Relaxed structures from a DFT study of an O vacancy holding one H in amorphous In-Sn-Zn oxide (In:Sn:Zn = 3:1:2)

They can include metastable forms and reference structures, such as a clean host or a free molecule. Learned potentials proposed many of the starting structures, and made any amorphous part.

A periodic cell (HIn30O84Sn10Zn20, charge -1), relaxed in HSE06:
145
Lattice="12.2943 0 0 0 12.2943 0 0 0 12.2943" pbc="T T T"
O 1.656 0.181 0.058
O 6.927 10.897 0.082
O 10.876 1.365 0.224
In 10.982 5.223 0.196
O 0.817 5.068 0.559
O 9.072 8.424 0.741
In 4.976 6.541 0.773
O 3.473 10.111 0.839
Zn 8.903 10.412 0.821
O 7.981 1.943 0.902
O 3.47 2.868 0.928
O 5.741 4.651 0.881
In 11.251 8.42 0.921
In 5.532 9.606 0.905
In 3.523 12.259 0.885
Zn 1.611 3.33 1.092
O 11.01 10.454 1.141
In 7.803 4.055 1.202
O 1.129 8.498 1.156
Zn 1.522 6.595 1.475
O 10.157 3.857 1.588
Zn 7.061 0.4 1.723
O 5.111 0.878 1.845
O 6.143 7.915 1.922
O 11.22 6.665 2.034
O 3.397 6.795 2.017
In 10.888 1.992 2.235
Zn 8.149 7.703 2.245
In 4.743 3.094 2.522
O 8.214 5.739 2.48
O 8.603 11.466 2.483
In 2.284 9.67 2.615
O 11.976 0.258 2.735
O 0.649 2.852 2.73
Zn 10.019 5.294 2.929
O 5.51 10.443 2.947
O 2.671 11.782 2.891
O 6.676 3.618 3.079
In 11.121 10.718 3.253
O 1.318 6.252 3.506
In 1.404 1.017 3.638
O 0.484 9.485 3.599
O 10.18 8.829 3.734
O 6.755 0.665 3.825
O 3.715 4.5 3.825
In 4.694 12.254 3.767
O 9.656 1.813 3.909
O 3.423 1.85 4.008
Zn 0.736 4.409 3.977
Sn 3.258 6.53 4.028
In 11.903 7.515 3.963
O 3.401 8.686 4.087
In 5.754 8.743 4.114
O 7.621 7.744 4.188
In 7.082 5.66 4.336
O 11.23 5.147 4.372
Sn 8.244 11.812 4.424
In 7.545 2.484 4.612
O 5.226 6.624 4.572
O 10.176 11.555 4.983
O 8.497 4.301 5.063
O 0.28 1.081 5.449
O 7.5 10.311 5.429
O 5.666 2.834 5.538
Sn 3.686 3.297 5.473
In 8.979 8.653 5.492
Sn 10.529 1.182 5.644
O 4.126 11.603 5.606
O 1.696 3.986 5.656
H 12.171 7.428 5.731
Zn 3.435 9.641 5.838
O 8.346 1.029 6
Sn 10.189 4.814 6.029
O 2.84 6.699 6.029
O 9.54 6.683 6.246
O 5.2 8.883 6.241
Sn 0.297 9.703 6.448
O 10.854 2.999 6.454
Zn 0.836 2.555 6.627
O 6.76 5.73 6.756
In 4.832 6.711 6.811
O 10.545 9.253 6.767
O 2.954 1.977 6.941
Zn 1.471 5.651 6.987
Zn 6.202 3.867 7.103
O 4.27 4.465 7.083
Sn 3.392 0.056 7.298
O 11.776 5.425 7.312
O 7.787 8.359 7.335
In 6.585 10.015 7.389
O 2.635 10.464 7.385
O 10.329 0.599 7.61
Zn 11.162 7.382 7.597
Zn 10.117 10.835 7.78
Sn 8.296 6.543 7.917
O 9.166 4.594 8.027
O 12.11 11.081 8.02
In 8.383 1.107 8.225
O 0.475 8.426 8.293
O 5.03 0.023 8.38
O 6.945 2.642 8.382
Zn 3.108 3.638 8.426
O 8.283 11.152 8.369
Zn 12.1 0.678 8.51
O 0.388 2.546 8.484
In 11.083 3.868 8.672
O 2.037 5.158 8.816
O 4.858 7.317 8.765
O 2.201 0.098 9.002
O 9.897 7.129 9.06
In 1.387 10.296 9.152
O 5.991 10.078 9.442
O 7.395 6.125 9.695
In 5.583 1.525 9.758
O 9.435 2.462 9.87
O 3.701 2.589 9.933
In 7.944 4.056 9.927
Zn 4.357 10.975 9.936
Zn 6.248 8.014 9.954
Zn 12.184 8 10.145
O 7.386 0.516 10.193
In 3.449 7.377 10.175
O 3.033 9.576 10.224
O 0.051 0.701 10.417
Sn 7.697 10.782 10.393
O 7.945 8.814 10.496
O 11.614 4.344 10.638
Sn 2.2 1.192 10.659
In 1.451 5.065 10.796
O 6.345 3.127 10.933
O 1.538 7.224 10.861
In 9.012 7.167 11.008
O 0.291 9.951 10.973
O 4.119 0.278 11.123
Zn 11.808 2.442 11.143
O 1.461 2.9 11.407
O 3.587 5.545 11.392
O 9.416 11.439 11.35
In 8.952 1.227 11.547
O 11.075 7.174 11.539
In 4.529 3.754 11.641
O 5.063 8.022 11.608
O 8.846 5.105 11.784
Zn 1.991 9.289 11.899
In 11.866 11.718 12.008

A periodic cell (HIn30O84Sn10Zn20, charge +1), relaxed in r2SCAN:
145
Lattice="12.2943 0 0 0 12.2943 0 0 0 12.2943" pbc="T T T"
O 10.859 1.349 0.172
O 6.906 10.965 0.188
In 10.91 5.162 0.261
O 0.785 5.081 0.607
In 4.949 6.512 0.673
O 8.948 8.443 0.744
In 3.462 0.034 0.848
O 7.987 1.853 0.913
O 3.376 2.791 0.939
O 5.65 4.592 0.903
In 5.443 9.597 0.891
O 3.321 10.088 0.869
Zn 8.883 10.438 0.855
Zn 1.545 3.324 1.149
Zn 1.596 6.792 1.111
In 11.044 8.35 1.078
O 11.056 10.4 1.128
In 7.729 3.977 1.173
Zn 6.921 0.355 1.52
O 10.038 3.778 1.633
O 5.076 0.92 1.794
O 3.344 6.77 1.909
O 6.042 7.886 1.926
O 10.936 6.476 2.011
O 0.757 8.388 1.99
Zn 8.012 7.593 2.133
In 10.845 1.961 2.208
O 8.091 5.683 2.419
In 4.69 3.1 2.509
O 11.981 0.285 2.599
O 8.947 11.176 2.681
O 0.617 2.841 2.79
In 2.146 9.812 2.768
O 5.46 10.443 2.915
O 2.736 11.851 2.851
O 6.634 3.586 3.094
Zn 9.845 5.11 3.064
In 11.067 10.817 3.245
In 4.745 0.017 3.732
O 6.854 0.615 3.66
In 1.365 0.937 3.663
O 1.379 6.139 3.703
In 11.968 7.252 3.735
O 10.561 8.765 3.808
O 9.639 1.66 3.925
O 3.748 4.524 3.852
Sn 3.308 6.538 3.891
O 3.429 1.864 4.019
Zn 0.763 4.315 4.054
O 7.702 7.721 4.114
O 3.3 8.657 4.09
In 5.875 8.791 4.102
O 0.673 10.517 4.238
In 7.054 5.617 4.313
O 11.283 5.229 4.399
Sn 8.309 11.824 4.452
In 7.558 2.455 4.581
O 5.209 6.682 4.589
O 8.645 4.291 4.862
O 10.206 11.505 5.184
In 9.056 8.599 5.441
O 7.514 10.259 5.359
O 0.31 1.12 5.48
Sn 3.707 3.289 5.494
O 5.691 2.806 5.567
O 4.318 11.621 5.605
Sn 10.567 1.188 5.691
Zn 3.586 9.752 5.704
O 1.728 4.031 5.764
O 8.316 1.037 6.037
Sn 10.215 4.834 6.057
O 2.778 6.736 6.144
H 2.331 7.602 6.148
Sn 0.374 9.6 6.076
O 9.546 6.677 6.226
O 5.23 8.885 6.226
O 10.909 3.022 6.465
O 6.812 5.675 6.647
Zn 0.916 2.532 6.693
O 10.657 9.125 6.709
In 4.956 6.758 6.809
O 2.974 1.981 6.933
O 2.422 10.475 7.03
Zn 6.224 3.85 7.11
O 4.285 4.552 7.074
Zn 1.401 5.548 7.119
Sn 3.35 0.044 7.213
O 7.767 8.328 7.271
O 11.77 5.485 7.375
In 6.642 10.049 7.356
Zn 10.167 10.836 7.533
O 12.185 11.003 7.633
O 10.385 0.623 7.658
Zn 11.24 7.465 7.816
Sn 8.305 6.53 7.897
O 9.143 4.562 7.967
In 8.397 1.094 8.232
O 8.362 11.115 8.318
Zn 12.205 0.6 8.414
O 6.908 2.634 8.405
O 4.966 12.262 8.352
O 0.443 2.573 8.542
Zn 3.235 3.856 8.522
In 11.028 3.801 8.69
O 0.587 8.165 8.653
O 4.821 7.297 8.765
O 2.11 0.031 8.881
O 2.137 5.413 8.969
In 1.311 10.168 8.962
O 9.845 7.101 9.087
O 6.017 10.08 9.416
O 7.33 6.091 9.647
In 5.546 1.48 9.732
O 9.419 2.469 9.838
O 3.648 2.589 9.882
In 7.878 4.039 9.931
Zn 6.18 8.027 9.942
Zn 4.352 10.952 9.853
O 3.04 9.551 10.001
In 3.313 7.306 10.106
O 7.383 0.477 10.158
O 12.291 0.658 10.333
Sn 7.734 10.749 10.366
Zn 12.288 7.99 10.455
O 7.878 8.777 10.538
Sn 2.126 1.156 10.558
O 11.585 4.34 10.658
In 1.409 4.956 10.872
O 6.319 3.042 10.987
In 8.975 7.128 11.011
O 0.387 9.983 10.965
O 4.075 0.255 11.058
Zn 11.776 2.405 11.102
O 1.418 2.852 11.428
O 3.557 5.486 11.37
O 1.683 7.44 11.448
O 9.408 11.396 11.378
In 8.948 1.209 11.515
O 11.042 7.161 11.628
O 4.99 8.065 11.582
In 4.47 3.662 11.658
O 8.788 5.057 11.771
Zn 2.123 9.491 11.785
In 11.852 11.695 11.994
O 1.618 0.143 12.272

A periodic cell (HIn30O84Sn10Zn20, charge +1), relaxed in HSE06:
145
Lattice="12.2943 0 0 0 12.2943 0 0 0 12.2943" pbc="T T T"
O 1.627 0.164 0.005
O 10.852 1.338 0.17
In 10.911 5.172 0.234
O 6.878 10.966 0.196
O 0.782 5.09 0.57
In 4.946 6.524 0.693
O 8.951 8.447 0.762
O 7.954 1.875 0.862
O 3.403 2.873 0.947
O 5.687 4.634 0.865
In 5.445 9.6 0.918
O 3.327 10.079 0.893
Zn 8.873 10.439 0.86
In 3.458 12.281 0.862
Zn 1.557 3.344 1.144
Zn 1.609 6.796 1.09
In 11.036 8.353 1.079
O 11.074 10.397 1.127
In 7.73 3.991 1.168
Zn 6.886 0.392 1.5
O 10.051 3.776 1.604
O 5.035 0.907 1.809
O 3.343 6.738 1.929
O 6.037 7.893 1.933
O 10.946 6.474 1.989
O 0.758 8.379 1.992
Zn 8.003 7.58 2.134
In 10.858 1.966 2.201
O 8.09 5.671 2.445
In 4.679 3.103 2.529
O 11.977 0.289 2.601
O 8.96 11.16 2.696
O 0.624 2.845 2.78
In 2.132 9.799 2.798
O 5.445 10.425 2.946
O 2.719 11.838 2.871
Zn 9.858 5.103 3.037
O 6.627 3.559 3.058
In 11.066 10.816 3.244
O 6.855 0.597 3.649
In 4.736 0.007 3.74
In 1.357 0.945 3.652
In 11.97 7.241 3.708
O 1.379 6.146 3.751
O 10.576 8.748 3.815
O 9.647 1.684 3.909
O 3.748 4.526 3.874
Sn 3.306 6.533 3.906
O 3.425 1.87 4.017
Zn 0.759 4.313 4.067
O 7.694 7.726 4.122
O 3.289 8.647 4.108
In 5.868 8.776 4.114
O 0.649 10.487 4.236
In 7.069 5.633 4.338
O 11.267 5.228 4.391
Sn 8.308 11.818 4.449
In 7.55 2.447 4.554
O 5.208 6.676 4.594
O 8.613 4.281 4.881
O 10.203 11.527 5.165
O 0.29 1.139 5.45
In 9.065 8.585 5.435
O 7.545 10.259 5.375
O 5.689 2.816 5.54
Sn 3.706 3.282 5.497
O 4.315 11.642 5.614
Sn 10.555 1.198 5.673
Zn 3.601 9.761 5.725
O 1.732 4.017 5.771
O 8.313 1.036 6.01
Sn 10.202 4.829 6.044
Sn 0.369 9.585 6.082
O 2.792 6.734 6.154
O 9.518 6.656 6.209
H 2.337 7.591 6.152
O 5.246 8.88 6.229
O 10.882 3.025 6.447
Zn 0.914 2.515 6.689
O 6.802 5.68 6.657
O 10.653 9.124 6.695
In 4.954 6.753 6.819
O 2.972 1.968 6.921
Zn 6.228 3.838 7.094
O 4.289 4.531 7.072
Zn 1.397 5.538 7.115
O 2.454 10.499 7.06
Sn 3.359 0.049 7.23
O 7.783 8.312 7.269
O 11.757 5.486 7.354
In 6.677 10.021 7.355
Zn 10.171 10.84 7.517
O 10.369 0.623 7.635
O 12.195 10.997 7.631
Zn 11.246 7.472 7.827
Sn 8.309 6.518 7.891
O 9.151 4.564 7.968
In 8.392 1.088 8.219
O 8.364 11.114 8.326
Zn 12.178 0.591 8.435
O 6.923 2.622 8.393
O 4.958 12.292 8.373
O 0.395 2.561 8.525
Zn 3.248 3.843 8.527
In 11.028 3.819 8.674
O 0.576 8.184 8.671
O 4.81 7.283 8.774
O 2.122 0.043 8.898
O 2.119 5.374 8.966
In 1.323 10.172 8.955
O 9.835 7.103 9.075
O 6.029 10.084 9.397
O 7.346 6.079 9.633
In 5.554 1.493 9.736
O 9.408 2.466 9.843
Zn 4.358 10.961 9.844
O 3.656 2.586 9.902
In 7.888 4.036 9.926
Zn 6.173 8.031 9.951
O 3.049 9.555 9.994
In 3.329 7.313 10.134
O 7.378 0.472 10.151
O 0.018 0.643 10.35
Sn 7.726 10.751 10.362
Zn 0.014 8.028 10.484
Sn 2.147 1.142 10.578
O 11.589 4.329 10.645
O 7.871 8.782 10.556
O 6.305 3.068 10.948
In 1.416 4.914 10.855
In 8.98 7.136 10.989
O 0.412 10.017 10.966
O 4.066 0.249 11.081
Zn 11.779 2.391 11.087
O 1.425 2.834 11.425
O 3.541 5.49 11.361
O 9.372 11.394 11.387
In 8.949 1.202 11.506
O 1.707 7.478 11.456
O 11.033 7.181 11.624
O 4.987 8.062 11.6
In 4.487 3.693 11.658
O 8.797 5.08 11.766
Zn 2.145 9.5 11.778
In 11.881 11.704 12.02

A periodic cell (HIn30O84Sn10Zn20, charge +1), relaxed in r2SCAN:
145
Lattice="12.2943 0 0 0 12.2943 0 0 0 12.2943" pbc="T T T"
O 10.86 1.359 0.146
O 6.911 10.965 0.156
In 10.898 5.151 0.269
O 0.77 5.078 0.609
In 4.952 6.496 0.75
O 8.927 8.448 0.748
In 3.465 0.07 0.815
O 3.348 10.106 0.842
Zn 8.883 10.442 0.829
O 7.986 1.841 0.897
O 3.369 2.745 0.919
O 5.637 4.566 0.895
In 5.46 9.602 0.885
Zn 1.54 3.307 1.113
O 11.062 10.392 1.096
In 7.721 3.958 1.172
Zn 1.585 6.754 1.213
In 11.001 8.338 1.155
Zn 6.927 0.345 1.522
O 10.027 3.766 1.631
O 5.086 0.905 1.783
O 6.051 7.894 1.919
O 10.928 6.452 2.034
O 3.346 6.732 1.968
O 0.751 8.398 1.99
Zn 8.008 7.59 2.142
In 10.847 1.95 2.19
O 8.075 5.673 2.408
O 11.995 0.27 2.547
In 4.675 3.081 2.511
O 8.954 11.193 2.652
O 0.615 2.811 2.75
In 2.158 9.81 2.753
O 2.728 11.847 2.806
O 5.518 10.445 2.889
O 6.631 3.562 3.079
Zn 9.822 5.093 3.065
In 11.073 10.823 3.223
In 1.366 0.918 3.65
O 1.346 6.098 3.603
O 6.849 0.606 3.661
In 4.736 12.271 3.718
In 11.96 7.23 3.771
O 10.559 8.762 3.769
O 9.646 1.674 3.91
O 3.756 4.494 3.864
O 3.442 1.83 3.994
Zn 0.751 4.282 4.006
Sn 3.268 6.523 3.991
O 3.357 8.675 4.026
O 7.701 7.719 4.108
In 5.834 8.767 4.087
O 0.682 10.536 4.23
In 7.032 5.61 4.302
O 11.27 5.195 4.393
Sn 8.303 11.808 4.435
O 5.234 6.672 4.538
In 7.548 2.444 4.576
O 8.622 4.292 4.864
O 10.205 11.496 5.155
In 9.036 8.602 5.425
O 7.515 10.254 5.357
O 0.288 1.109 5.454
Sn 3.703 3.251 5.491
O 5.693 2.788 5.571
O 4.289 11.506 5.562
Sn 10.555 1.182 5.676
O 1.713 3.971 5.708
Zn 3.519 9.573 5.75
O 8.33 1.031 6.024
Sn 10.201 4.814 6.046
O 2.851 6.717 6.027
Sn 0.379 9.58 6.038
O 9.557 6.674 6.229
O 5.239 8.847 6.229
O 10.89 3.008 6.485
Zn 0.942 2.489 6.689
O 6.778 5.681 6.663
O 10.65 9.115 6.687
O 2.935 1.881 6.831
In 4.856 6.72 6.79
Zn 1.469 5.625 6.861
O 2.407 10.415 7.047
Zn 6.214 3.847 7.109
O 4.27 4.472 7.113
Sn 3.369 12.279 7.153
O 11.83 5.506 7.303
O 7.805 8.346 7.284
In 6.622 10.033 7.341
Zn 10.154 10.811 7.534
O 10.392 0.584 7.636
Zn 11.12 7.407 7.695
O 12.179 10.937 7.671
Sn 8.271 6.525 7.892
O 9.169 4.577 7.963
In 8.41 1.083 8.222
O 8.353 11.108 8.307
O 4.976 12.25 8.312
Zn 12.189 0.594 8.398
O 6.938 2.633 8.387
O 0.465 2.573 8.538
Zn 3.188 4.04 8.604
H 1.144 7.325 8.636
In 11.079 3.843 8.659
O 0.526 8.079 8.707
O 2.124 0.038 8.845
O 4.837 7.257 8.775
O 2.048 5.596 8.945
In 1.36 10.246 8.975
O 9.841 7.093 9.08
O 6.008 10.068 9.413
In 5.538 1.502 9.675
O 7.341 6.078 9.659
O 9.442 2.46 9.828
O 3.626 2.639 9.83
Zn 4.367 10.975 9.85
In 7.9 4.024 9.925
Zn 6.204 8.016 9.921
O 3.051 9.55 9.999
O 7.372 0.479 10.136
In 3.411 7.313 10.206
O 12.291 0.656 10.309
Sn 7.728 10.75 10.349
Sn 2.122 1.194 10.507
O 7.886 8.776 10.529
O 11.583 4.37 10.639
Zn 12.266 8.062 10.609
In 1.393 5.009 10.878
O 0.399 9.993 10.917
O 4.077 0.299 11.011
O 6.31 3.041 10.954
In 8.965 7.117 11.006
Zn 11.757 2.417 11.061
O 1.403 2.875 11.395
O 3.53 5.45 11.359
O 9.411 11.397 11.354
In 8.94 1.203 11.497
O 1.693 7.454 11.464
O 5.016 8.017 11.599
In 4.468 3.639 11.653
O 11.008 7.16 11.67
O 8.788 5.041 11.77
Zn 2.137 9.497 11.792
In 11.859 11.716 11.994
O 1.633 0.134 12.209

A periodic cell (HIn30O84Sn10Zn20, charge +1), relaxed in HSE06:
145
Lattice="12.2943 0 0 0 12.2943 0 0 0 12.2943" pbc="T T T"
O 10.853 1.345 0.144
In 10.901 5.163 0.24
O 6.882 10.965 0.163
O 0.768 5.092 0.571
In 3.461 0.017 0.833
O 7.954 1.863 0.848
In 4.956 6.514 0.78
O 8.936 8.456 0.766
Zn 8.873 10.444 0.837
O 3.394 2.829 0.931
O 5.677 4.616 0.856
In 5.462 9.61 0.913
O 3.353 10.097 0.866
Zn 1.551 3.333 1.113
In 11 8.344 1.141
O 11.084 10.391 1.098
In 7.723 3.973 1.163
Zn 1.61 6.768 1.167
Zn 6.892 0.386 1.505
O 10.042 3.765 1.596
O 5.043 0.89 1.799
O 6.054 7.907 1.926
O 10.93 6.457 2.004
O 3.345 6.698 1.988
O 0.753 8.386 1.989
Zn 8.009 7.581 2.144
In 10.86 1.957 2.182
O 8.073 5.663 2.428
In 4.663 3.082 2.534
O 11.989 0.276 2.554
O 0.619 2.818 2.743
O 8.966 11.174 2.669
In 2.141 9.797 2.785
O 2.71 11.832 2.829
O 5.497 10.427 2.921
O 6.624 3.533 3.039
Zn 9.833 5.085 3.032
In 11.071 10.822 3.225
O 6.851 0.588 3.648
In 1.359 0.929 3.64
O 1.346 6.105 3.666
In 11.96 7.218 3.729
In 4.727 12.262 3.728
O 10.577 8.746 3.785
O 9.652 1.698 3.893
O 3.76 4.494 3.888
O 3.437 1.834 3.994
Zn 0.745 4.28 4.025
Sn 3.269 6.517 4.01
O 3.341 8.665 4.045
O 7.698 7.726 4.115
In 5.83 8.752 4.097
O 0.655 10.502 4.23
In 7.045 5.627 4.319
O 11.249 5.197 4.379
Sn 8.303 11.803 4.433
In 7.54 2.437 4.546
O 5.24 6.668 4.533
O 8.589 4.286 4.878
O 10.203 11.521 5.136
O 0.268 1.125 5.427
In 9.045 8.59 5.422
O 7.549 10.257 5.377
O 5.692 2.796 5.542
Sn 3.703 3.244 5.498
O 4.299 11.529 5.578
Sn 10.542 1.194 5.656
O 1.719 3.959 5.719
Zn 3.536 9.59 5.765
O 8.325 1.032 5.997
Sn 10.187 4.811 6.027
O 2.882 6.699 6.039
Sn 0.367 9.568 6.048
O 9.542 6.66 6.222
O 5.255 8.844 6.23
O 10.863 3.013 6.46
Zn 0.942 2.471 6.684
O 6.771 5.684 6.67
O 10.64 9.12 6.681
O 2.932 1.865 6.816
In 4.865 6.72 6.801
Zn 1.478 5.614 6.865
Zn 6.221 3.831 7.092
O 4.279 4.447 7.113
O 2.439 10.446 7.072
Sn 3.381 12.285 7.172
O 11.818 5.505 7.279
O 7.814 8.324 7.281
In 6.656 10.004 7.342
Zn 10.153 10.818 7.525
O 10.371 0.588 7.614
Zn 11.119 7.408 7.693
O 12.185 10.935 7.678
Sn 8.274 6.509 7.886
O 9.177 4.576 7.958
In 8.4 1.077 8.211
O 8.35 11.107 8.318
O 4.968 12.282 8.338
Zn 12.151 0.59 8.422
O 6.949 2.622 8.379
O 0.411 2.558 8.519
In 11.082 3.867 8.635
Zn 3.223 4.04 8.621
H 1.134 7.329 8.643
O 0.522 8.08 8.717
O 4.825 7.245 8.787
O 2.144 0.047 8.869
O 2.032 5.563 8.942
In 1.372 10.263 8.973
O 9.829 7.091 9.065
O 6.018 10.07 9.396
O 7.355 6.063 9.644
In 5.543 1.512 9.687
O 9.426 2.453 9.838
Zn 4.371 10.982 9.84
O 3.632 2.633 9.856
In 7.908 4.019 9.922
Zn 6.194 8.016 9.935
O 3.057 9.553 9.99
O 7.365 0.472 10.132
In 3.417 7.311 10.225
O 0.021 0.638 10.327
Sn 7.716 10.75 10.35
Sn 2.144 1.179 10.533
O 7.876 8.778 10.548
O 11.585 4.356 10.622
Zn 12.289 8.089 10.622
O 6.297 3.065 10.923
In 1.396 4.957 10.856
O 0.42 10.02 10.916
O 4.069 0.291 11.039
Zn 11.755 2.399 11.041
In 8.97 7.122 10.981
O 3.505 5.443 11.335
O 1.403 2.853 11.395
O 9.374 11.391 11.365
In 8.94 1.192 11.49
O 1.716 7.49 11.472
O 5.006 8.012 11.62
In 4.487 3.672 11.66
O 11.003 7.182 11.655
O 8.799 5.066 11.762
Zn 2.161 9.505 11.782
In 11.886 11.724 12.019
O 1.64 0.151 12.241

A periodic cell (HIn30O84Sn10Zn20, charge +1), relaxed in r2SCAN:
145
Lattice="12.2943 0 0 0 12.2943 0 0 0 12.2943" pbc="T T T"
O 10.855 1.352 0.157
O 6.89 10.958 0.223
In 10.916 5.17 0.262
O 0.797 5.089 0.617
In 4.96 6.528 0.729
O 8.987 8.442 0.705
In 3.459 0.091 0.832
Zn 8.884 10.425 0.846
O 8 1.843 0.915
O 3.38 2.736 0.924
O 5.626 4.59 0.921
In 5.411 9.595 0.909
O 3.303 10.119 0.852
In 11.084 8.36 1.021
Zn 1.542 3.303 1.125
O 11.064 10.409 1.117
In 7.717 3.965 1.152
Zn 1.649 6.764 1.186
Zn 6.938 0.351 1.521
O 10.042 3.778 1.621
O 5.093 0.885 1.813
O 6.132 7.915 1.896
O 10.896 6.501 1.992
O 3.401 6.902 2.01
O 0.757 8.404 1.972
Zn 8.081 7.565 2.096
In 10.833 1.958 2.192
O 8.074 5.66 2.4
In 4.71 3.043 2.496
O 11.964 0.285 2.584
In 2.073 9.904 2.684
O 8.932 11.138 2.686
O 0.612 2.819 2.764
O 2.722 11.89 2.822
O 5.258 10.328 2.996
O 6.653 3.54 3.069
Zn 9.828 5.099 3.053
In 11.056 10.818 3.234
O 1.373 6.088 3.534
O 6.844 0.569 3.663
In 1.34 0.931 3.673
In 11.968 7.229 3.703
O 3.825 4.465 3.84
O 10.61 8.776 3.843
In 4.727 12.284 3.75
O 9.628 1.632 3.918
O 3.432 1.832 4.033
Zn 0.749 4.293 4.021
Sn 3.301 6.414 3.971
O 7.808 7.688 4.093
In 6.029 8.781 4.122
O 2.935 8.695 4.244
O 0.666 10.589 4.225
In 7.055 5.61 4.303
O 11.284 5.226 4.37
O 5.245 6.743 4.491
Sn 8.324 11.823 4.458
In 7.558 2.44 4.577
O 8.654 4.286 4.849
H 2.164 8.454 4.808
O 10.21 11.496 5.192
O 7.524 10.235 5.335
In 9.11 8.597 5.448
O 0.305 1.12 5.492
Sn 3.714 3.259 5.501
O 5.706 2.787 5.568
Sn 10.566 1.186 5.693
O 1.744 4.026 5.701
O 4.357 11.64 5.652
Zn 3.682 9.771 5.835
O 8.318 1.032 6.04
Sn 10.233 4.836 6.038
O 2.872 6.682 5.985
Sn 0.351 9.642 6.07
O 9.564 6.671 6.224
O 5.282 8.853 6.205
O 10.94 3.029 6.437
O 6.781 5.685 6.623
Zn 0.883 2.593 6.666
O 10.671 9.134 6.743
In 4.857 6.711 6.786
O 2.945 1.99 6.946
Zn 1.494 5.72 7.01
O 2.411 10.507 7.033
Zn 6.222 3.846 7.114
O 4.295 4.479 7.106
Sn 3.342 0.069 7.232
O 11.836 5.503 7.32
O 7.825 8.34 7.265
In 6.671 10.028 7.361
Zn 10.172 10.845 7.565
O 12.184 11.028 7.636
O 10.384 0.638 7.661
Zn 11.255 7.45 7.815
O 9.169 4.554 7.938
Sn 8.295 6.517 7.873
In 8.401 1.107 8.241
O 8.362 11.122 8.322
Zn 12.215 0.631 8.401
O 6.92 2.643 8.418
O 4.954 12.288 8.376
O 0.458 2.602 8.534
Zn 3.146 3.839 8.508
O 0.592 8.182 8.64
In 11.076 3.874 8.672
O 4.822 7.297 8.751
O 2.102 0.042 8.893
O 2.13 5.452 8.957
In 1.313 10.179 8.959
O 9.849 7.062 9.069
O 6.01 10.082 9.407
O 7.333 6.079 9.626
In 5.542 1.501 9.743
O 9.426 2.474 9.848
O 3.635 2.606 9.889
In 7.892 4.038 9.935
Zn 6.167 8.018 9.944
Zn 4.348 10.966 9.856
O 3.045 9.555 9.991
In 3.32 7.298 10.105
O 7.373 0.476 10.165
O 12.282 0.676 10.32
Zn 0.021 7.986 10.441
Sn 7.72 10.747 10.366
O 7.868 8.771 10.522
Sn 2.117 1.18 10.556
O 11.587 4.365 10.654
In 1.409 4.992 10.874
O 6.321 3.057 11.006
In 8.985 7.13 10.989
O 0.387 9.988 10.963
O 4.074 0.27 11.059
Zn 11.752 2.421 11.076
O 1.401 2.875 11.418
O 3.541 5.5 11.413
O 9.39 11.387 11.378
In 8.947 1.205 11.507
O 1.695 7.445 11.467
O 11.059 7.151 11.596
O 4.978 8.056 11.595
In 4.46 3.68 11.656
O 8.788 5.062 11.767
Zn 2.128 9.477 11.768
In 11.858 11.71 11.985
O 1.607 0.17 12.268
